Relaxed surfaces of Nb3Te (Pm-3n)

Miller indices refer to the conventional cell with roughly a = 5.3 Å. A slab's termination, or an adsorbate's site, needn't be the most stable one. Unless it was free, the lattice is the bulk crystal's, which may come from another functional.

A (110) slab (18 Nb and 6 Te atoms), relaxed in RPBE with the first 12 atoms held:
24
Lattice="5.3125 0 0 0 7.513 0 0 0 25.1104" pbc="T T F"
Te 2.656 3.772 6.147
Te 0 7.497 6.147
Nb 2.656 0.843 7.156
Nb 0 2.913 7.156
Nb 1.328 5.635 8.096
Nb 3.984 5.635 8.096
Nb 0 0.983 8.934
Nb 2.656 2.773 8.934
Te 2.656 0 9.896
Te 0 3.756 9.896
Nb 2.656 4.696 10.836
Nb 0 6.574 10.836
Nb 1.328 1.878 11.774
Nb 3.984 1.878 11.774
Nb 0 4.666 12.756
Nb 2.656 6.604 12.756
Te 0 0.016 13.588
Te 2.656 3.74 13.588
Nb 2.656 0.995 14.801
Nb 0 2.761 14.801
Nb 1.328 5.635 15.389
Nb 3.984 5.635 15.389
Nb 0 0.687 16.302
Nb 2.656 3.07 16.302

A (110) slab with O added as an adsorbate (36 Nb, 1 O and 12 Te atoms), relaxed in RPBE with the first 24 atoms held:
49
Lattice="5.3125 7.513 0 -5.3125 7.513 0 0 0 25.1104" pbc="T T F"
Te -2.656 3.772 6.147
Te 2.656 3.772 6.147
Te 0 7.497 6.147
Te 0 15.01 6.147
Nb 0 2.913 7.156
Nb -2.656 8.356 7.156
Nb 2.656 8.356 7.156
Nb 0 10.426 7.156
Nb -3.984 5.635 8.096
Nb -1.328 5.635 8.096
Nb 1.328 5.635 8.096
Nb 3.984 5.635 8.096
Nb 0 0.983 8.934
Nb 0 8.496 8.934
Nb -2.656 10.286 8.934
Nb 2.656 10.286 8.934
Te 0 3.756 9.896
Te -2.656 7.513 9.896
Te 2.656 7.513 9.896
Te 0 11.269 9.896
Nb -2.656 4.696 10.836
Nb 2.656 4.696 10.836
Nb 0 6.574 10.836
Nb 0 14.087 10.836
Nb 1.328 1.878 11.789
Nb -1.327 9.4 11.765
Nb 1.328 9.391 11.759
Nb 3.983 9.383 11.765
Nb 0.02 4.685 12.727
Nb -2.677 6.584 12.727
Nb 2.667 6.586 12.75
Nb -0.011 12.196 12.75
Te 0.004 7.531 13.573
Te 2.653 11.251 13.573
Te -0.021 0.041 13.656
Te -2.635 11.228 13.656
Nb -0.023 2.791 14.703
Nb -2.633 8.478 14.703
Nb 2.605 8.499 14.777
Nb 0.051 10.284 14.777
Nb -1.328 5.635 15.352
Nb 1.333 5.632 15.375
Nb 3.984 5.635 15.406
Nb 1.324 13.15 15.375
Nb 0.025 8.2 16.296
Nb 2.632 10.583 16.296
Nb 0.262 0.853 16.455
Nb -2.918 10.417 16.455
O 1.328 1.878 17.726

A (110) slab with O added as an adsorbate (36 Nb, 1 O and 12 Te atoms), relaxed in RPBE with the first 24 atoms held:
49
Lattice="5.3125 7.513 0 -5.3125 7.513 0 0 0 25.1104" pbc="T T F"
Te -2.656 3.772 6.147
Te 2.656 3.772 6.147
Te 0 7.497 6.147
Te 0 15.01 6.147
Nb 0 2.913 7.156
Nb -2.656 8.356 7.156
Nb 2.656 8.356 7.156
Nb 0 10.426 7.156
Nb -3.984 5.635 8.096
Nb -1.328 5.635 8.096
Nb 1.328 5.635 8.096
Nb 3.984 5.635 8.096
Nb 0 0.983 8.934
Nb 0 8.496 8.934
Nb -2.656 10.286 8.934
Nb 2.656 10.286 8.934
Te 0 3.756 9.896
Te -2.656 7.513 9.896
Te 2.656 7.513 9.896
Te 0 11.269 9.896
Nb -2.656 4.696 10.836
Nb 2.656 4.696 10.836
Nb 0 6.574 10.836
Nb 0 14.087 10.836
Nb -1.328 1.88 11.773
Nb 1.333 1.885 11.767
Nb -1.333 9.398 11.767
Nb 1.328 9.393 11.773
Nb -2.656 6.6 12.733
Nb 0.005 4.683 12.762
Nb 2.656 6.618 12.761
Nb -0.005 12.196 12.762
Te -0.006 0.017 13.587
Te 2.656 3.76 13.606
Te 0.007 7.53 13.587
Te 2.656 11.256 13.584
Nb -2.656 8.453 14.723
Nb 0.008 2.79 14.782
Nb 2.656 8.523 14.753
Nb -0.008 10.303 14.782
Nb -3.959 5.654 15.389
Nb -1.354 5.654 15.389
Nb 1.305 5.712 15.482
Nb 4.007 5.712 15.482
Nb 0.135 0.743 16.3
Nb -0.133 8.256 16.3
Nb -2.657 10.585 16.321
Nb 2.656 10.591 16.296
O 2.656 4.97 16.936

A (110) slab with H added as an adsorbate (1 H, 36 Nb and 12 Te atoms), relaxed in RPBE with the first 24 atoms held:
49
Lattice="5.3125 7.513 0 -5.3125 7.513 0 0 0 25.1104" pbc="T T F"
Te -2.656 3.772 6.147
Te 2.656 3.772 6.147
Te 0 7.497 6.147
Te 0 15.01 6.147
Nb 0 2.913 7.156
Nb -2.656 8.356 7.156
Nb 2.656 8.356 7.156
Nb 0 10.426 7.156
Nb -3.984 5.635 8.096
Nb -1.328 5.635 8.096
Nb 1.328 5.635 8.096
Nb 3.984 5.635 8.096
Nb 0 0.983 8.934
Nb 0 8.496 8.934
Nb -2.656 10.286 8.934
Nb 2.656 10.286 8.934
Te 0 3.756 9.896
Te -2.656 7.513 9.896
Te 2.656 7.513 9.896
Te 0 11.269 9.896
Nb -2.656 4.696 10.836
Nb 2.656 4.696 10.836
Nb 0 6.574 10.836
Nb 0 14.087 10.836
Nb 1.328 1.878 11.776
Nb -1.328 9.399 11.779
Nb 1.328 9.391 11.765
Nb 3.985 9.383 11.779
Nb 0.009 4.676 12.736
Nb -2.666 6.593 12.736
Nb 2.664 6.593 12.752
Nb -0.007 12.189 12.752
Te -0.012 0.024 13.633
Te 0.012 7.53 13.583
Te -2.645 11.245 13.633
Te 2.644 11.252 13.583
Nb -0.027 2.773 14.722
Nb -2.63 8.497 14.722
Nb 2.628 8.497 14.797
Nb 0.028 10.285 14.797
Nb -1.328 5.635 15.364
Nb 1.331 5.619 15.382
Nb 3.984 5.635 15.397
Nb -3.987 5.65 15.382
Nb 0.006 8.194 16.3
Nb 2.651 10.588 16.3
Nb 0.276 0.815 16.367
Nb -2.933 10.454 16.367
H 1.328 1.878 17.679

A (110) slab with H added as an adsorbate (1 H, 36 Nb and 12 Te atoms), relaxed in RPBE with the first 24 atoms held:
49
Lattice="5.3125 7.513 0 -5.3125 7.513 0 0 0 25.1104" pbc="T T F"
Te -2.656 3.772 6.147
Te 2.656 3.772 6.147
Te 0 7.497 6.147
Te 0 15.01 6.147
Nb 0 2.913 7.156
Nb -2.656 8.356 7.156
Nb 2.656 8.356 7.156
Nb 0 10.426 7.156
Nb -3.984 5.635 8.096
Nb -1.328 5.635 8.096
Nb 1.328 5.635 8.096
Nb 3.984 5.635 8.096
Nb 0 0.983 8.934
Nb 0 8.496 8.934
Nb -2.656 10.286 8.934
Nb 2.656 10.286 8.934
Te 0 3.756 9.896
Te -2.656 7.513 9.896
Te 2.656 7.513 9.896
Te 0 11.269 9.896
Nb -2.656 4.696 10.836
Nb 2.656 4.696 10.836
Nb 0 6.574 10.836
Nb 0 14.087 10.836
Nb -1.329 1.882 11.77
Nb 1.332 1.886 11.769
Nb -1.331 9.4 11.77
Nb 1.33 9.395 11.772
Nb -2.66 6.606 12.747
Nb 0.002 4.67 12.761
Nb 2.654 6.608 12.761
Nb -0.008 12.183 12.762
Te -0.004 0.024 13.582
Te -0.002 7.533 13.582
Te -2.661 11.258 13.616
Te 2.654 11.257 13.584
Nb -0.01 2.771 14.797
Nb -2.658 8.478 14.755
Nb 2.653 8.514 14.787
Nb 0.007 10.283 14.789
Nb -3.976 5.643 15.383
Nb -1.334 5.638 15.387
Nb 1.308 5.678 15.401
Nb 4.005 5.678 15.398
Nb 0.066 0.702 16.31
Nb -0.066 8.223 16.309
Nb -2.669 10.48 16.344
Nb 2.64 10.578 16.301
H 2.66 4.963 16.764

A (110) slab with H added as an adsorbate (1 H, 36 Nb and 12 Te atoms), relaxed in RPBE with the first 24 atoms held:
49
Lattice="5.3125 7.513 0 -5.3125 7.513 0 0 0 25.1104" pbc="T T F"
Te -2.656 3.772 6.147
Te 2.656 3.772 6.147
Te 0 7.497 6.147
Te 0 15.01 6.147
Nb 0 2.913 7.156
Nb -2.656 8.356 7.156
Nb 2.656 8.356 7.156
Nb 0 10.426 7.156
Nb -3.984 5.635 8.096
Nb -1.328 5.635 8.096
Nb 1.328 5.635 8.096
Nb 3.984 5.635 8.096
Nb 0 0.983 8.934
Nb 0 8.496 8.934
Nb -2.656 10.286 8.934
Nb 2.656 10.286 8.934
Te 0 3.756 9.896
Te -2.656 7.513 9.896
Te 2.656 7.513 9.896
Te 0 11.269 9.896
Nb -2.656 4.696 10.836
Nb 2.656 4.696 10.836
Nb 0 6.574 10.836
Nb 0 14.087 10.836
Nb -1.326 1.876 11.772
Nb 1.326 1.884 11.763
Nb -1.326 9.397 11.763
Nb 1.326 9.389 11.772
Nb 0.013 4.689 12.749
Nb -2.656 6.576 12.698
Nb -0.013 12.202 12.749
Nb 2.656 6.61 12.759
Te -0.03 0.045 13.64
Te 2.656 3.77 13.617
Te 0.03 7.558 13.64
Te 2.656 11.248 13.582
Nb -2.656 8.524 14.57
Nb -0.036 2.78 14.785
Nb 2.656 8.525 14.765
Nb 0.036 10.293 14.785
Nb 1.343 5.626 15.412
Nb 3.969 5.626 15.412
Nb -3.977 5.662 15.358
Nb -1.335 5.662 15.358
Nb -2.656 10.389 16.335
Nb 2.656 10.625 16.308
Nb 0.537 0.766 16.391
Nb -0.537 8.279 16.391
H -2.656 8.859 17.557

A (110) slab with S added as an adsorbate (36 Nb, 1 S and 12 Te atoms), relaxed in RPBE with the first 24 atoms held:
49
Lattice="5.3125 7.513 0 -5.3125 7.513 0 0 0 25.1104" pbc="T T F"
Te -2.656 3.772 6.147
Te 2.656 3.772 6.147
Te 0 7.497 6.147
Te 0 15.01 6.147
Nb 0 2.913 7.156
Nb -2.656 8.356 7.156
Nb 2.656 8.356 7.156
Nb 0 10.426 7.156
Nb -3.984 5.635 8.096
Nb -1.328 5.635 8.096
Nb 1.328 5.635 8.096
Nb 3.984 5.635 8.096
Nb 0 0.983 8.934
Nb 0 8.496 8.934
Nb -2.656 10.286 8.934
Nb 2.656 10.286 8.934
Te 0 3.756 9.896
Te -2.656 7.513 9.896
Te 2.656 7.513 9.896
Te 0 11.269 9.896
Nb -2.656 4.696 10.836
Nb 2.656 4.696 10.836
Nb 0 6.574 10.836
Nb 0 14.087 10.836
Nb -1.323 1.872 11.77
Nb 1.323 1.872 11.77
Nb -1.328 9.386 11.771
Nb 1.328 9.386 11.771
Nb 0 4.654 12.749
Nb 0 12.194 12.728
Nb -2.645 6.584 12.767
Nb 2.645 6.584 12.767
Te -2.634 3.73 13.594
Te 2.633 3.73 13.594
Te 0 7.518 13.605
Te 0 15.02 13.612
Nb 0 10.253 14.587
Nb 0 2.766 14.78
Nb -2.671 8.485 14.784
Nb 2.67 8.485 14.784
Nb -1.303 5.66 15.403
Nb 1.302 5.66 15.402
Nb -1.312 13.072 15.446
Nb 1.311 13.072 15.446
Nb 0 0.75 16.307
Nb 0 8.333 16.325
Nb -2.527 10.563 16.325
Nb 2.527 10.563 16.325
S 0.001 11.243 16.949

A (110) slab with O added as an adsorbate (12 Nb, 1 O and 4 Te atoms), relaxed in r2SCAN with the first 9 atoms held:
17
Lattice="5.2692 0 0 0 7.4518 0 0 0 22.2318" pbc="T T F"
Te 0 0.033 6.158
Nb 2.635 0.71 7.136
Nb 0 2.866 7.193
Nb 1.304 5.615 8.128
Nb 3.965 5.615 8.128
Nb 2.635 2.765 8.785
Nb 0 0.994 8.942
Te 2.635 0.029 9.877
Te 0 3.755 9.855
Nb 2.635 4.645 10.758
Nb 5.268 6.518 10.972
Nb 1.315 1.946 11.68
Nb 3.953 1.947 11.681
Nb 0.001 4.432 12.608
Nb 2.633 6.688 12.574
O 2.634 1.105 13.096
Te 2.636 4.144 13.722

A (110) slab with O added as an adsorbate (12 Nb, 1 O and 4 Te atoms), relaxed in r2SCAN with the first 9 atoms held:
17
Lattice="5.2692 0 0 0 7.4518 0 0 0 22.2318" pbc="T T F"
Te 0 0.033 6.158
Nb 2.635 0.71 7.136
Nb 0 2.866 7.193
Nb 1.304 5.615 8.128
Nb 3.965 5.615 8.128
Nb 2.635 2.765 8.785
Nb 0 0.994 8.942
Te 2.635 0.029 9.877
Te 0 3.755 9.855
Nb 2.636 4.743 10.889
Nb 5.251 6.499 10.857
Nb 1.255 1.826 11.562
Nb 3.9 1.901 11.604
Nb 5.171 4.588 12.711
Nb 3.138 6.688 12.68
Te 2.379 3.407 13.544
O 4.282 5.808 13.944

A (110) slab (12 Nb and 4 Te atoms), relaxed in r2SCAN with the first 9 atoms held:
16
Lattice="5.2692 0 0 0 7.4518 0 0 0 22.2318" pbc="T T F"
Te 0 0.033 6.158
Nb 2.635 0.71 7.136
Nb 0 2.866 7.193
Nb 1.304 5.615 8.128
Nb 3.965 5.615 8.128
Nb 2.635 2.765 8.785
Nb 0 0.994 8.942
Te 2.635 0.029 9.877
Te 0 3.755 9.855
Nb 2.635 4.722 10.792
Nb 5.267 6.492 10.951
Nb 1.331 1.887 11.604
Nb 3.939 1.888 11.605
Nb 2.638 6.591 12.542
Nb 0.003 4.44 12.593
Te 2.636 3.752 13.571
